Relaxed crystal structures

LiCu2TaS4 (P-42m), relaxed in HSE06:
{"group": "P-42m", "cell": {"a": 5.572, "c": 6.102}, "sites": [["Ta", "1a", 0, 0, 0], ["Cu", "2e", 0.5, 0, 0], ["Li", "1c", 0, 0, 0.5], ["S", "4n", 0.2365, 0.2365, 0.2168]]}

LiCu2VS4 (P-42m), relaxed in HSE06:
{"group": "P-42m", "cell": {"a": 5.43, "c": 5.997}, "sites": [["V", "1a", 0, 0, 0], ["Cu", "2e", 0.5, 0, 0], ["Li", "1c", 0, 0, 0.5], ["S", "4n", 0.2281, 0.2281, 0.2122]]}

LiCu2VSe4 (P-42m), relaxed in HSE06:
{"group": "P-42m", "cell": {"a": 5.629, "c": 6.227}, "sites": [["V", "1a", 0, 0, 0], ["Cu", "2e", 0.5, 0, 0], ["Li", "1c", 0, 0, 0.5], ["Se", "4n", 0.2334, 0.2334, 0.2187]]}

Li2Cu4TaVS8 (P-42m), relaxed in HSE06:
{"group": "P-42m", "cell": {"a": 5.504, "c": 12.087}, "sites": [["V", "1a", 0, 0, 0], ["Ta", "1c", 0, 0, 0.5], ["Cu", "2e", 0.5, 0, 0], ["Cu", "2f", 0.5, 0, 0.5], ["Li", "2g", 0, 0, 0.2469], ["S", "4n", 0.2262, 0.2262, 0.1043], ["S", "4n", 0.2385, 0.2385, 0.6103]]}

LiCu5V2S8 (P-42m), relaxed in HSE06:
{"group": "P-42m", "cell": {"a": 5.443, "c": 11.436}, "sites": [["V", "2g", 0, 0, 0.2383], ["Cu", "1a", 0, 0, 0], ["Cu", "4m", 0, 0.5, 0.2403], ["Li", "1c", 0, 0, 0.5], ["S", "4n", 0.2274, 0.2274, 0.3502], ["S", "4n", 0.2314, 0.2314, 0.8714]]}

NaCu5V2S8 (P-42m), relaxed in r2SCAN:
{"group": "P-42m", "cell": {"a": 5.389, "c": 11.64}, "sites": [["V", "2g", 0, 0, 0.232], ["Cu", "1a", 0, 0, 0], ["Cu", "4m", 0, 0.5, 0.2296], ["Na", "1b", 0.5, 0.5, 0.5], ["S", "4n", 0.2336, 0.2336, 0.3388], ["S", "4n", 0.2354, 0.2354, 0.8787]]}

NaCu5V2S8 (P-42m), relaxed in r2SCAN:
{"group": "P-42m", "cell": {"a": 5.38, "c": 12.184}, "sites": [["V", "2g", 0, 0, 0.2214], ["Cu", "1a", 0, 0, 0], ["Cu", "4m", 0, 0.5, 0.2198], ["Na", "1c", 0, 0, 0.5], ["S", "4n", 0.2368, 0.2368, 0.3235], ["S", "4n", 0.2359, 0.2359, 0.884]]}

Li2CuVS4 (P-42m), relaxed in HSE06:
{"group": "P-42m", "cell": {"a": 5.966, "c": 5.398}, "sites": [["V", "1a", 0, 0, 0], ["Li", "2e", 0.5, 0, 0], ["Cu", "1c", 0, 0, 0.5], ["S", "4n", 0.2101, 0.2101, 0.2252]]}

Li4Cu2NbVS8 (P-4m2), relaxed in HSE06:
{"group": "P-4m2", "cell": {"a": 8.514, "c": 5.476}, "sites": [["V", "1a", 0, 0, 0], ["Nb", "1b", 0.5, 0.5, 0], ["Cu", "1d", 0, 0, 0.5], ["Cu", "1c", 0.5, 0.5, 0.5], ["Li", "4h", 0.2469, 0.2469, 0], ["S", "4j", 0.2074, 0, 0.2239], ["S", "4k", 0.2809, 0.5, 0.2375]]}

Li5Cu4V3S12 (P222), relaxed in HSE06:
{"group": "P222", "cell": {"a": 17.374, "b": 5.976, "c": 5.408}, "sites": [["V", "1a", 0, 0, 0], ["V", "2i", 0.3438, 0, 0], ["Cu", "1d", 0, 0, 0.5], ["Cu", "2j", 0.3424, 0, 0.5], ["Cu", "1b", 0.5, 0, 0], ["Li", "1c", 0, 0.5, 0], ["Li", "2i", 0.1718, 0, 0], ["Li", "2k", 0.3432, 0.5, 0], ["S", "4u", 0.0721, 0.2097, 0.225], ["S", "4u", 0.4149, 0.2127, 0.2293], ["S", "4u", 0.2714, 0.7898, 0.2241]]}
